Relaxed structures: Fm-3m Al(110) on Fm-3m Co2MnGe(111)

5 cells of Al(110) on 4 of Co2MnGe(111), with [001] along [10-1]; the film is strained by +0.8% and −1.3% in the plane and +0.3% along its normal. The learned potential PET-MAD placed the film on the substrate, for up to three pairs of terminations. DFT then relaxed up to 6 Å on each side of the interface, with the rest of the substrate held and the rest of the film rigid, and the same atoms of each slab alone.

The interface (Al45Co32Ge16Mn16), relaxed in r2SCAN+rVV10:
109
Lattice="4.0087 0 0 0 13.8867 0 0 0 38.4" pbc="T T F"
Ge 2.004 1.157 6.818
Ge 0 4.629 6.818
Ge 2.004 8.101 6.818
Ge 0 11.572 6.818
Co 0 2.314 7.636
Co 2.004 5.786 7.636
Co 0 9.258 7.636
Co 2.004 12.729 7.636
Mn 0 0 8.455
Mn 2.004 3.472 8.455
Mn 0 6.943 8.455
Mn 2.004 10.415 8.455
Co 2.004 1.157 9.273
Co 0 4.629 9.273
Co 2.004 8.101 9.273
Co 0 11.572 9.273
Ge 0 2.314 10.091
Ge 2.004 5.786 10.091
Ge 0 9.258 10.091
Ge 2.004 12.729 10.091
Co 0 0 10.91
Co 2.004 3.472 10.91
Co 0 6.943 10.91
Co 2.004 10.415 10.91
Mn 2.004 1.157 11.728
Mn 0 4.629 11.728
Mn 2.004 8.101 11.728
Mn 0 11.572 11.728
Co 0 2.314 12.546
Co 2.004 5.786 12.546
Co 0 9.258 12.546
Co 2.004 12.729 12.546
Ge 0 0 13.364
Ge 2.004 3.472 13.364
Ge 0 6.943 13.364
Ge 2.004 10.415 13.364
Co 2.006 1.155 14.193
Co 0 4.627 14.185
Co 2.004 8.098 14.168
Co 0.003 11.582 14.189
Mn 0.002 2.313 14.983
Mn 2.004 5.777 14.995
Mn 0 9.267 14.976
Mn 2.009 12.74 15.016
Co 2.006 3.468 15.839
Co 4.008 6.938 15.814
Co 2.005 10.432 15.824
Co 0.007 0.007 15.855
Ge 2.004 8.107 16.578
Ge 2.013 1.143 16.681
Ge 4.008 4.637 16.663
Ge 0.004 11.589 16.652
Co 0.01 2.316 17.4
Co 2 5.787 17.45
Co 4.007 9.271 17.391
Co 2.014 12.737 17.491
Mn 2.018 3.478 18.3
Mn 4.002 6.947 18.301
Mn 1.997 10.445 18.312
Mn 0.015 13.871 18.384
Co 1.985 8.154 18.964
Co 0.002 11.571 19.172
Co 2.027 1.093 19.257
Co 0.012 4.676 19.35
Al 0.026 2.294 19.696
Al 3.975 9.245 19.732
Al 2.022 5.997 19.83
Al 2.006 12.581 19.946
Al 2.037 3.572 20.804
Al 4.002 0.07 21.091
Al 1.944 8.312 21.232
Al 0.024 11.172 21.595
Al 0.04 5.47 21.771
Al 0.048 2.531 22.316
Al 2.028 12.53 22.96
Al 2.054 4.072 23.425
Al 2.068 6.838 23.364
Al 2.061 9.753 23.362
Al 2.056 1.212 23.485
Al 0.051 11.101 24.613
Al 0.061 5.519 24.752
Al 0.054 8.31 24.832
Al 0.055 13.759 24.806
Al 0.054 2.697 24.947
Al 2.06 1.318 26.305
Al 2.06 4.095 26.305
Al 2.06 6.873 26.305
Al 2.06 9.65 26.305
Al 2.06 12.427 26.305
Al 0.054 2.704 27.748
Al 0.054 5.481 27.748
Al 0.054 8.258 27.748
Al 0.054 11.036 27.748
Al 0.054 13.813 27.748
Al 2.06 1.313 29.118
Al 2.06 4.09 29.118
Al 2.06 6.868 29.118
Al 2.06 9.645 29.118
Al 2.06 12.422 29.118
Al 0.056 2.695 30.595
Al 0.056 5.472 30.595
Al 0.056 8.25 30.595
Al 0.056 11.027 30.595
Al 0.056 13.804 30.595
Al 2.062 1.304 31.917
Al 2.062 4.081 31.917
Al 2.062 6.859 31.917
Al 2.062 9.636 31.917
Al 2.062 12.413 31.917

The strained slab of Fm-3m Al(110) alone (Al45), relaxed in r2SCAN+rVV10:
45
Lattice="4.0087 0 0 0 13.8867 0 0 0 25.6" pbc="T T F"
Al 2.441 1.174 7.122
Al 2.441 3.951 7.122
Al 2.441 6.729 7.122
Al 2.441 9.506 7.122
Al 2.441 12.284 7.122
Al 0.436 2.563 8.434
Al 0.436 5.34 8.434
Al 0.436 8.118 8.434
Al 0.436 10.895 8.434
Al 0.436 13.672 8.434
Al 2.441 1.175 9.918
Al 2.441 3.953 9.918
Al 2.441 6.73 9.918
Al 2.441 9.507 9.918
Al 2.441 12.285 9.918
Al 0.436 2.565 11.325
Al 0.436 5.342 11.325
Al 0.436 8.119 11.325
Al 0.436 10.897 11.325
Al 0.436 13.674 11.325
Al 2.441 1.177 12.79
Al 2.441 3.955 12.79
Al 2.441 6.732 12.79
Al 2.441 9.509 12.79
Al 2.441 12.287 12.79
Al 0.435 2.563 14.232
Al 0.435 5.34 14.232
Al 0.435 8.118 14.232
Al 0.435 10.895 14.232
Al 0.435 13.672 14.232
Al 2.441 1.172 15.603
Al 2.441 3.95 15.603
Al 2.441 6.727 15.603
Al 2.441 9.504 15.603
Al 2.441 12.282 15.603
Al 0.437 2.554 17.08
Al 0.437 5.332 17.08
Al 0.437 8.109 17.08
Al 0.437 10.886 17.08
Al 0.437 13.664 17.08
Al 2.443 1.163 18.402
Al 2.443 3.941 18.402
Al 2.443 6.718 18.402
Al 2.443 9.495 18.402
Al 2.443 12.273 18.402
